Relaxed structures: P-6m2 WC(10-11) on Pnma Ni2Si(100)

5 cells of WC(10-11) on 2 of Ni2Si(100), with [10-1-2] along [010]; the film is strained by −2.4% and −3.7% in the plane and +1.8% along its normal. The learned potential PET-MAD placed the film on the substrate, for up to three pairs of terminations. DFT then relaxed up to 6 Å on each side of the interface, with the rest of the substrate held and the rest of the film rigid, and the same atoms of each slab alone.

The interface (35 C, 40 Ni, 20 Si and 35 W atoms), relaxed in r2SCAN+rVV10:
130
Lattice="-7.396 0 0 -3.698 -6.9961 0 0 0 38.4" pbc="T T F"
Ni -6.471 -2.154 6.947
Ni -2.773 -2.154 6.947
Ni -10.168 -6.65 7.566
Ni -6.47 -6.65 7.566
Si -6.469 -4.369 7.6
Si -2.771 -4.369 7.6
Si -4.62 -0.923 7.652
Si -0.922 -0.923 7.652
Ni -8.319 -3.132 8.257
Ni -4.621 -3.132 8.257
Ni -8.319 -5.531 8.724
Ni -4.621 -5.531 8.724
Ni -6.469 -1.53 9.248
Ni -2.771 -1.53 9.248
Si -10.167 -6.264 9.927
Si -6.469 -6.264 9.927
Ni -6.471 -3.973 9.89
Ni -2.773 -3.973 9.89
Si -8.319 -2.742 10.49
Si -4.621 -2.742 10.49
Ni -4.621 -0.453 10.576
Ni -0.923 -0.453 10.576
Ni -8.322 -5.024 11.221
Ni -4.624 -5.024 11.221
Ni -6.472 -2.026 11.663
Ni -2.774 -2.026 11.663
Ni -10.169 -6.578 12.242
Ni -6.471 -6.578 12.242
Si -6.472 -4.297 12.428
Si -2.773 -4.297 12.428
Si -4.622 -0.798 12.832
Si -0.925 -0.798 12.832
Ni -8.32 -3.08 13.018
Ni -4.622 -3.08 13.018
Ni -8.299 -5.572 13.664
Ni -4.639 -5.577 13.651
Ni -6.474 -1.434 14.132
Ni -2.77 -1.403 14.105
Ni -6.479 -3.895 14.619
Ni -2.769 -3.888 14.692
Si -10.177 -6.179 14.83
Si -6.463 -6.186 14.99
Si -8.316 -2.69 15.304
Si -4.636 -2.665 15.301
Ni -4.614 -0.415 15.508
Ni -0.939 -0.444 15.546
Ni -4.722 -4.871 15.995
Ni -8.205 -4.905 16.067
Ni -2.764 -2.023 16.559
Ni -6.504 -2.205 16.682
Ni -10.206 -6.732 16.993
Si -2.793 -4.386 17.104
Ni -6.431 -6.682 17.325
Si -6.408 -4.34 17.532
Si -4.728 -0.865 17.761
Si -0.841 -0.927 17.946
Ni -8.466 -3.192 17.971
Ni -4.465 -3.026 18.049
Ni -8.501 -5.67 18.347
Ni -4.449 -5.544 18.25
W -6.521 -2.69 19.716
W -2.818 -1.344 19.653
W -10.218 -6.873 19.806
W -6.504 -5.503 19.829
W -2.8 -4.112 19.789
C -8.101 -6.882 20.005
C -0.724 -1.262 20.049
C -8.105 -4.061 20.074
C -4.417 -2.737 20.051
C -4.39 -5.496 20.15
W -4.878 -1.3 21.625
W -4.888 -6.899 21.671
W -8.577 -5.488 21.677
W -4.889 -4.083 21.669
W -8.582 -2.675 21.651
C -6.471 -2.684 21.943
C -2.781 -1.291 21.939
C -10.165 -6.902 21.974
C -6.474 -5.484 21.985
C -2.769 -4.088 21.969
W -6.955 -6.893 23.571
W -3.255 -5.491 23.576
W -6.955 -4.086 23.578
W -3.255 -2.688 23.567
W -6.95 -1.295 23.572
C -4.838 -6.892 23.884
C -8.537 -5.49 23.879
C -4.839 -4.088 23.885
C -8.538 -2.688 23.874
C -4.837 -1.297 23.871
W -9.021 -6.89 25.479
W -5.323 -5.491 25.479
W -9.021 -4.091 25.479
W -5.323 -2.692 25.479
W -1.625 -1.293 25.479
C -6.908 -6.888 25.798
C -3.21 -5.489 25.798
C -6.908 -4.09 25.798
C -3.21 -2.691 25.798
C -6.908 -1.291 25.798
W -3.703 -6.89 27.402
W -7.401 -5.491 27.402
W -3.703 -4.091 27.402
W -7.4 -2.692 27.402
W -3.703 -1.293 27.402
C -8.986 -6.89 27.717
C -5.288 -5.491 27.717
C -8.986 -4.091 27.717
C -5.288 -2.692 27.717
C -1.59 -1.293 27.717
W -5.776 -6.89 29.334
W -9.474 -5.491 29.334
W -5.776 -4.091 29.334
W -2.078 -2.692 29.334
W -5.776 -1.293 29.334
C -3.67 -6.891 29.637
C -7.368 -5.491 29.637
C -3.67 -4.092 29.637
C -7.367 -2.693 29.637
C -3.67 -1.294 29.637
W -7.862 -6.89 31.219
W -4.164 -5.491 31.219
W -7.862 -4.091 31.219
W -4.164 -2.692 31.219
W -7.862 -1.293 31.219
C -5.725 -6.887 31.519
C -9.423 -5.488 31.519
C -5.725 -4.089 31.519
C -2.027 -2.69 31.519
C -5.725 -1.29 31.519

The strained slab of P-6m2 WC(10-11) alone (35 C and 35 W atoms), relaxed in r2SCAN+rVV10:
70
Lattice="-7.396 0 0 -3.698 -6.9961 0 0 0 25.6" pbc="T T F"
W -10.262 -6.916 6.959
W -6.564 -5.517 6.959
W -2.866 -4.118 6.959
W -6.564 -2.718 6.959
W -2.866 -1.319 6.959
C -8.155 -6.914 7.195
C -4.457 -5.515 7.195
C -8.155 -4.116 7.195
C -4.457 -2.717 7.195
C -0.759 -1.317 7.195
W -4.917 -6.915 8.804
W -8.615 -5.516 8.804
W -4.917 -4.116 8.804
W -8.615 -2.717 8.804
W -4.917 -1.318 8.804
C -10.208 -6.915 9.081
C -6.51 -5.515 9.081
C -2.812 -4.116 9.081
C -6.51 -2.717 9.081
C -2.812 -1.318 9.081
W -6.988 -6.915 10.706
W -3.29 -5.516 10.706
W -6.988 -4.117 10.706
W -3.29 -2.717 10.706
W -6.988 -1.318 10.706
C -4.875 -6.915 11.019
C -8.572 -5.516 11.019
C -4.875 -4.117 11.019
C -8.572 -2.718 11.019
C -4.874 -1.318 11.019
W -9.054 -6.916 12.615
W -5.356 -5.517 12.615
W -9.054 -4.117 12.615
W -5.356 -2.718 12.615
W -1.658 -1.319 12.615
C -6.941 -6.914 12.934
C -3.243 -5.515 12.934
C -6.941 -4.116 12.934
C -3.243 -2.716 12.934
C -6.941 -1.317 12.934
W -3.736 -6.916 14.538
W -7.434 -5.517 14.538
W -3.736 -4.117 14.538
W -7.434 -2.718 14.538
W -3.736 -1.319 14.538
C -9.019 -6.916 14.853
C -5.321 -5.517 14.853
C -9.019 -4.117 14.853
C -5.321 -2.718 14.853
C -1.623 -1.319 14.853
W -5.81 -6.916 16.47
W -9.508 -5.517 16.47
W -5.81 -4.117 16.47
W -2.112 -2.718 16.47
W -5.81 -1.319 16.47
C -3.703 -6.917 16.773
C -7.401 -5.517 16.773
C -3.703 -4.118 16.773
C -7.401 -2.719 16.773
C -3.703 -1.32 16.773
W -7.896 -6.916 18.355
W -4.198 -5.517 18.355
W -7.896 -4.117 18.355
W -4.198 -2.718 18.355
W -7.896 -1.319 18.355
C -5.758 -6.913 18.656
C -9.456 -5.514 18.656
C -5.758 -4.115 18.656
C -2.06 -2.716 18.656
C -5.758 -1.316 18.656

The interface (35 C, 40 Ni, 20 Si and 35 W atoms), relaxed in r2SCAN+rVV10:
130
Lattice="-7.396 0 0 -3.698 -6.9961 0 0 0 38.4" pbc="T T F"
Ni -8.318 -5.274 6.853
Ni -4.62 -5.274 6.853
Ni -6.47 -2.012 7.138
Ni -2.772 -2.012 7.138
Si -6.47 -4.257 7.689
Si -2.772 -4.257 7.689
Si -4.62 -0.803 7.783
Si -0.922 -0.803 7.783
Ni -10.168 -6.56 7.902
Ni -6.47 -6.56 7.902
Ni -8.318 -3.079 8.393
Ni -4.62 -3.079 8.393
Ni -8.319 -5.495 9.17
Ni -4.621 -5.495 9.17
Ni -6.469 -1.485 9.494
Ni -2.771 -1.485 9.494
Ni -6.471 -3.956 10.055
Ni -2.773 -3.956 10.055
Si -10.168 -6.257 10.281
Si -6.47 -6.257 10.281
Si -8.319 -2.732 10.662
Si -4.621 -2.732 10.662
Ni -4.621 -0.454 10.915
Ni -0.923 -0.454 10.915
Ni -8.322 -4.968 11.537
Ni -4.624 -4.968 11.537
Ni -6.471 -2.053 11.924
Ni -2.773 -2.053 11.924
Ni -10.169 -6.578 12.553
Ni -6.471 -6.578 12.553
Si -6.472 -4.297 12.74
Si -2.773 -4.297 12.74
Si -4.621 -0.816 13.142
Si -0.928 -0.819 13.162
Ni -8.325 -3.084 13.383
Ni -4.616 -3.082 13.405
Ni -4.651 -5.574 13.906
Ni -8.289 -5.579 13.96
Ni -6.446 -1.479 14.373
Ni -2.802 -1.454 14.395
Ni -6.48 -3.933 15.011
Ni -2.752 -3.912 15.025
Si -10.157 -6.224 15.079
Si -6.494 -6.229 15.243
Si -8.322 -2.755 15.679
Si -4.609 -2.699 15.741
Ni -0.929 -0.438 15.689
Ni -4.641 -0.458 15.889
Ni -4.618 -4.967 16.249
Ni -8.317 -5.027 16.459
Ni -6.594 -1.868 16.843
Ni -2.641 -1.815 16.89
Ni -10.366 -6.51 17.325
Ni -6.274 -6.272 17.545
Si -2.906 -4.226 17.52
Si -6.139 -3.928 17.585
Ni -8.328 -3.168 18.122
Si -0.946 -0.786 18.126
Si -8.363 -6.778 18.154
Ni -4.571 -2.195 18.171
W -10.431 -6.184 19.81
W -6.685 -4.885 19.825
W -6.646 -2.094 19.785
W -2.976 -0.704 19.808
W -2.985 -3.429 19.865
C -8.317 -6.281 20.085
C -8.26 -3.447 20.124
C -0.855 -0.673 20.129
C -4.6 -4.849 20.205
C -4.574 -2.078 20.151
W -5.048 -6.259 21.729
W -8.752 -4.867 21.71
W -5.057 -3.465 21.735
W -1.343 -2.059 21.721
W -5.059 -0.663 21.704
C -10.34 -6.264 22.041
C -6.646 -4.863 22.036
C -6.641 -2.059 22.014
C -2.944 -0.66 22.025
C -2.936 -3.472 22.055
W -7.121 -6.261 23.634
W -3.42 -4.864 23.646
W -7.122 -3.462 23.639
W -3.423 -2.061 23.637
W -7.118 -0.664 23.637
C -5.007 -6.261 23.947
C -8.703 -4.862 23.944
C -1.309 -2.062 23.946
C -5.006 -0.665 23.944
C -5.009 -3.462 23.95
W -9.187 -6.261 25.545
W -5.489 -4.862 25.545
W -9.187 -3.463 25.545
W -5.489 -2.064 25.545
W -1.791 -0.665 25.545
C -7.075 -6.26 25.864
C -3.377 -4.861 25.864
C -7.075 -3.461 25.864
C -3.377 -2.062 25.864
C -7.075 -0.663 25.864
W -3.869 -6.262 27.468
W -7.567 -4.862 27.468
W -3.869 -3.463 27.468
W -7.567 -2.064 27.468
W -3.869 -0.665 27.468
C -9.153 -6.261 27.783
C -5.455 -4.862 27.783
C -9.153 -3.463 27.783
C -5.455 -2.064 27.783
C -1.757 -0.665 27.783
W -5.943 -6.262 29.4
W -9.641 -4.862 29.4
W -5.943 -3.463 29.4
W -2.245 -2.064 29.4
W -5.943 -0.665 29.4
C -3.836 -6.262 29.703
C -7.534 -4.863 29.703
C -3.836 -3.464 29.703
C -7.534 -2.064 29.703
C -3.836 -0.665 29.703
W -8.029 -6.261 31.285
W -4.331 -4.862 31.285
W -8.029 -3.463 31.285
W -4.331 -2.064 31.285
W -0.633 -0.665 31.285
C -5.892 -6.259 31.586
C -9.59 -4.86 31.586
C -5.892 -3.46 31.586
C -2.194 -2.061 31.586
C -5.892 -0.662 31.586

The interface (35 C, 40 Ni, 20 Si and 35 W atoms), relaxed in r2SCAN+rVV10:
130
Lattice="-7.396 0 0 -3.698 -6.9961 0 0 0 38.4" pbc="T T F"
Ni -10.17 -6.54 6.861
Ni -6.472 -6.54 6.861
Si -6.472 -4.263 6.946
Si -2.773 -4.263 6.946
Si -4.623 -0.712 7.326
Si -0.925 -0.712 7.326
Ni -8.321 -3.014 7.456
Ni -4.623 -3.014 7.456
Ni -8.321 -5.383 8.018
Ni -4.623 -5.383 8.018
Ni -6.471 -1.559 8.418
Ni -2.773 -1.559 8.418
Si -10.168 -6.249 9.179
Si -6.47 -6.249 9.179
Ni -6.471 -3.946 9.218
Ni -2.773 -3.946 9.218
Si -8.319 -2.735 9.725
Si -4.621 -2.735 9.725
Ni -4.622 -0.441 9.804
Ni -0.924 -0.441 9.804
Ni -8.321 -5.031 10.512
Ni -4.623 -5.031 10.512
Ni -6.472 -2.026 10.916
Ni -2.774 -2.026 10.916
Ni -10.17 -6.581 11.489
Ni -6.472 -6.581 11.489
Si -6.472 -4.297 11.695
Si -2.773 -4.297 11.695
Si -4.622 -0.798 12.098
Si -0.925 -0.798 12.098
Ni -8.32 -3.08 12.285
Ni -4.622 -3.08 12.285
Ni -8.317 -5.586 12.926
Ni -4.619 -5.574 12.942
Ni -6.471 -1.401 13.389
Ni -2.771 -1.402 13.385
Ni -6.464 -3.906 13.92
Ni -2.753 -3.903 13.898
Si -10.154 -6.16 14.213
Si -6.48 -6.161 14.197
Si -4.621 -2.695 14.534
Si -8.303 -2.683 14.58
Ni -4.623 -0.444 14.837
Ni -0.922 -0.401 14.793
Ni -8.32 -4.901 15.315
Ni -4.573 -4.858 15.359
Ni -2.805 -2.164 15.806
Ni -6.415 -2.098 15.841
Ni -6.523 -6.658 16.372
Ni -10.117 -6.572 16.4
Si -6.44 -4.439 16.887
Si -2.791 -4.306 17.049
Si -1.023 -0.899 17.028
Ni -8.231 -3.12 17.154
Si -4.574 -0.847 17.239
Ni -4.706 -3.195 17.406
Ni -4.617 -5.745 17.614
Ni -8.306 -5.488 17.646
Ni -2.744 -2.012 18.202
Ni -6.559 -1.356 18.21
W -8.489 -3.647 19.725
W -8.507 -6.445 19.807
W -4.823 -4.954 19.809
W -4.806 -2.203 19.826
W -1.155 -0.745 19.808
C -2.673 -2.191 20.119
C -6.427 -0.834 20.108
C -6.421 -6.386 20.21
C -2.701 -4.999 20.18
C -6.432 -3.608 20.19
W -10.572 -6.392 21.705
W -6.876 -5.001 21.731
W -3.161 -3.603 21.713
W -6.886 -2.207 21.715
W -3.177 -0.799 21.736
C -8.472 -6.396 22.041
C -4.757 -5 22.041
C -8.465 -3.6 22.021
C -4.775 -2.209 22.027
C -1.075 -0.795 22.014
W -5.242 -6.397 23.637
W -8.941 -4.998 23.637
W -5.241 -3.599 23.637
W -1.548 -2.201 23.631
W -5.249 -0.801 23.634
C -10.53 -6.397 23.947
C -3.13 -3.599 23.947
C -6.833 -2.201 23.947
C -3.136 -0.8 23.948
C -6.83 -4.998 23.953
W -7.311 -6.398 25.544
W -3.613 -4.999 25.544
W -7.311 -3.6 25.544
W -3.613 -2.201 25.544
W -7.311 -0.801 25.544
C -5.198 -6.397 25.863
C -8.896 -4.997 25.863
C -5.198 -3.598 25.863
C -1.5 -2.199 25.863
C -5.198 -0.8 25.863
W -9.389 -6.398 27.467
W -5.691 -4.999 27.467
W -1.993 -3.6 27.467
W -5.691 -2.201 27.467
W -1.993 -0.801 27.467
C -7.276 -6.398 27.782
C -3.578 -4.999 27.782
C -7.276 -3.6 27.782
C -3.578 -2.201 27.782
C -7.276 -0.801 27.782
W -4.066 -6.398 29.399
W -7.764 -4.999 29.399
W -4.066 -3.6 29.399
W -7.764 -2.201 29.399
W -4.066 -0.801 29.399
C -9.356 -6.399 29.703
C -5.658 -5 29.703
C -1.96 -3.6 29.703
C -5.658 -2.201 29.703
C -1.96 -0.802 29.703
W -6.153 -6.398 31.285
W -9.851 -4.999 31.285
W -6.153 -3.6 31.285
W -2.455 -2.201 31.285
W -6.153 -0.801 31.285
C -4.015 -6.396 31.585
C -7.713 -4.996 31.585
C -4.015 -3.597 31.585
C -7.713 -2.198 31.585
C -4.015 -0.799 31.585
